Relaxed surfaces of SiFe9 (R-3m)

Miller indices refer to the conventional cell with roughly a = 4.0 Å, c = 24.7 Å. A slab's termination, or an adsorbate's site, needn't be the most stable one. Unless it was free, the lattice is the bulk crystal's, which may come from another functional.

A (11-26) slab (54 Fe and 6 Si atoms, net moment 143.6 μB), relaxed in r2SCAN:
60
Lattice="6.9595 0 0 2.3198 9.1609 0 0 0 24.6115" pbc="T T F"
Fe 6.759 2.123 7.151
Fe 7.987 6.79 7.233
Fe 2.141 3.009 7.426
Fe 3.372 7.531 7.358
Fe 4.604 3.659 7.806
Si 5.762 8.196 7.912
Fe 6.963 4.421 8.12
Fe 8.076 9.049 8.121
Fe 1.161 0.536 8.494
Fe 2.366 5.192 8.477
Fe 3.505 1.353 8.75
Fe 4.662 5.981 8.843
Fe 5.784 2.077 9.253
Fe 6.965 6.628 9.281
Fe 1.161 2.81 9.585
Si 2.299 7.385 9.637
Fe 3.493 3.553 9.931
Fe 4.61 8.148 9.989
Fe 5.813 4.313 10.307
Fe 6.942 8.849 10.305
Fe 6.95 0.449 10.676
Fe 8.141 5.069 10.706
Fe 2.323 1.187 11.021
Fe 3.503 5.755 11.008
Fe 4.634 1.939 11.415
Si 5.789 6.537 11.44
Fe 6.963 2.682 11.765
Fe 8.104 7.273 11.783
Fe 2.331 3.397 12.112
Fe 3.469 7.945 12.118
Fe 4.651 4.208 12.493
Fe 5.788 8.756 12.499
Fe 5.796 0.31 12.847
Fe 6.975 4.88 12.829
Fe 1.165 1.054 13.196
Si 2.331 5.616 13.172
Fe 3.476 1.806 13.59
Fe 4.616 6.398 13.604
Fe 5.809 2.544 13.936
Fe 6.938 7.084 13.905
Fe 1.178 3.304 14.307
Fe 2.307 7.84 14.305
Fe 3.51 4.006 14.623
Fe 4.627 8.601 14.68
Fe 4.639 0.183 15.026
Si 5.82 4.769 14.974
Fe 8.115 5.525 15.33
Fe 6.975 0.915 15.358
Fe 3.458 6.173 15.769
Fe 2.294 1.64 15.862
Fe 4.638 2.456 16.118
Fe 5.753 6.961 16.135
Fe 7.004 3.105 16.491
Fe 8.116 7.733 16.492
Si 2.357 3.957 16.7
Fe 3.515 8.494 16.805
Fe 5.978 9.145 17.186
Fe 4.747 4.623 17.254
Fe 7.092 5.363 17.379
Fe 6 0.87 17.461
